Relaxed structures: In0.1875Al0.25Ga0.5625N/In0.125Al0.875N on GaN(0001)

Each layer is strained to the substrate's lattice, and an alloy is one quasirandom cell.

A superlattice of the two layers (Al26Ga13In9N48), relaxed in r2SCAN:
96
Lattice="6.364 0 0 -3.182 5.5114 0 0 0 30.9645" pbc="T T T"
N 1.466 0.874 0.617
N 4.892 0.876 0.617
N 3.18 3.793 0.574
N -0.006 3.617 0.885
Al -0.001 1.79 1.346
In 3.179 1.835 1.318
Ga 1.6 4.609 1.344
Ga -1.606 4.611 1.351
N 0.001 1.847 3.293
N -1.484 4.63 3.299
N 1.476 4.627 3.282
N 3.177 1.725 3.421
Al 0 3.67 3.904
Ga 1.577 0.902 4.014
Ga 4.783 0.897 3.989
In 3.173 3.694 4.043
N 0.009 3.673 5.838
N 4.777 0.896 5.945
N 1.591 0.908 5.991
N 3.171 3.67 6.141
Ga 3.205 1.815 6.636
Ga -0.016 1.855 6.553
Ga -1.557 4.567 6.605
Ga 1.557 4.589 6.636
N -0.134 1.885 8.481
N -1.595 4.463 8.532
N 3.306 1.891 8.598
N 1.604 4.613 8.605
Al 3.193 3.686 9.146
In 1.557 0.915 9.213
Al 4.797 0.924 9.18
Ga -0.004 3.655 9.221
N 3.193 3.807 11.042
N 4.934 0.904 11.072
N 0.005 3.622 11.194
N 1.458 0.9 11.32
In 3.225 1.861 11.801
Ga -1.583 4.587 11.823
Ga 1.598 4.616 11.76
Al -0.014 1.842 11.876
N 1.468 4.633 13.721
N -0.017 1.888 13.823
N -1.479 4.611 13.766
N 3.187 1.757 13.888
Ga 1.597 0.901 14.441
Al 0.002 3.709 14.429
Ga 4.758 0.9 14.469
In 3.166 3.714 14.53
N 1.718 0.842 16.398
N 4.65 0.839 16.415
N 0.007 3.828 16.358
N 3.183 3.662 16.654
In 0.004 1.836 17.056
Al 3.182 1.801 17.098
Al -1.579 4.612 17.068
Al 1.585 4.61 17.081
N 3.182 1.82 19.033
N -1.698 4.681 18.95
N 1.7 4.679 18.958
N 0.001 1.695 19.166
Al 3.184 3.691 19.576
Al 1.599 0.904 19.668
Al 4.767 0.905 19.669
In 0 3.707 19.693
N 3.183 3.678 21.502
N 1.599 0.904 21.569
N 4.766 0.905 21.569
N 0 3.673 21.796
Al 3.182 1.846 22.121
Al 0 1.808 22.189
Al -1.619 4.593 22.185
Al 1.619 4.593 22.183
N 3.181 1.856 24.001
N -0.001 1.823 24.085
N -1.621 4.597 24.054
N 1.619 4.597 24.052
Al 1.619 0.916 24.605
Al 4.743 0.915 24.604
Al -0.001 3.703 24.583
Al 3.181 3.668 24.644
N 1.734 0.863 26.464
N 4.626 0.862 26.464
N 3.18 3.665 26.54
N -0.002 3.835 26.47
In -0.002 1.837 27.094
Al -1.595 4.617 27.091
Al 1.591 4.617 27.092
Al 3.18 1.831 27.152
N -1.71 4.677 28.976
N 1.703 4.676 28.977
N 3.178 1.839 29.099
N -0.003 1.711 29.183
Al 3.18 3.716 29.631
Al 1.573 0.902 29.693
Al 4.787 0.902 29.694
In -0.004 3.713 29.735

A superlattice of the two layers (Al26Ga15In7N48), relaxed in r2SCAN:
96
Lattice="6.364 0 0 -3.182 5.5114 0 0 0 30.9645" pbc="T T T"
N 3.177 1.723 0.601
N -0.001 1.857 0.702
N -1.487 4.627 0.666
N 1.478 4.627 0.652
Ga 1.599 0.911 1.345
Ga 4.76 0.908 1.328
Al 0 3.683 1.289
In 3.172 3.659 1.376
N 0.008 3.683 3.217
N 1.604 0.921 3.336
N 4.763 0.912 3.295
N 3.171 3.673 3.483
Ga -0.015 1.858 3.908
Ga 3.204 1.826 4.018
Ga -1.561 4.577 3.964
Ga 1.561 4.6 3.994
N -0.133 1.882 5.849
N -1.601 4.467 5.901
N 3.306 1.897 5.98
N 1.608 4.616 5.976
Al 3.193 3.69 6.537
In 1.558 0.917 6.598
Al 4.798 0.924 6.56
Ga -0.005 3.658 6.59
N 3.195 3.8 8.445
N 4.93 0.9 8.459
N 0.006 3.622 8.575
N 1.464 0.895 8.709
In 3.227 1.853 9.217
Ga -1.577 4.584 9.228
Ga 1.596 4.614 9.162
Al -0.013 1.838 9.255
N 1.461 4.628 11.14
N -0.019 1.88 11.195
N -1.47 4.608 11.185
N 3.186 1.735 11.314
Al 0.001 3.678 11.843
Ga 1.576 0.905 11.854
Ga 4.779 0.902 11.886
In 3.168 3.703 11.931
N 1.59 0.906 13.833
N 4.774 0.903 13.849
N 0.005 3.669 13.798
N 3.181 3.655 14.035
Ga 0.003 1.817 14.476
Ga 3.179 1.799 14.544
Ga -1.583 4.602 14.52
Ga 1.584 4.6 14.532
N 0 1.685 16.432
N 3.181 1.821 16.538
N -1.702 4.669 16.463
N 1.701 4.668 16.47
Al 1.578 0.912 17.101
Al 4.785 0.912 17.102
In -0.002 3.658 17.13
Al 3.182 3.685 17.071
N 1.579 0.922 19.018
N 4.783 0.923 19.018
N 3.182 3.682 18.989
N -0.001 3.674 19.246
Al 3.181 1.847 19.582
Al -1.617 4.603 19.646
Al 1.615 4.603 19.644
Al -0.001 1.821 19.677
N 3.18 1.852 21.474
N -1.617 4.601 21.525
N 1.613 4.601 21.525
N -0.002 1.828 21.572
Al 1.618 0.916 22.09
Al 4.742 0.916 22.09
Al -0.002 3.706 22.076
Al 3.18 3.67 22.115
N 1.731 0.859 23.955
N 4.628 0.859 23.955
N 3.179 3.664 24.019
N -0.002 3.828 23.974
In -0.002 1.825 24.611
Al 3.179 1.831 24.638
Al -1.603 4.614 24.591
Al 1.597 4.614 24.591
N -1.725 4.676 26.486
N 1.717 4.675 26.487
N 3.179 1.838 26.582
N -0.003 1.693 26.716
Al 1.592 0.902 27.212
Al 4.766 0.903 27.212
In -0.005 3.713 27.21
Al 3.179 3.693 27.165
N 1.592 0.897 29.118
N 4.765 0.899 29.118
N 3.179 3.675 29.112
N -0.005 3.66 29.318
Al -0.002 1.806 29.746
Al 3.178 1.813 29.687
Al 1.585 4.599 29.749
Al -1.592 4.599 29.757
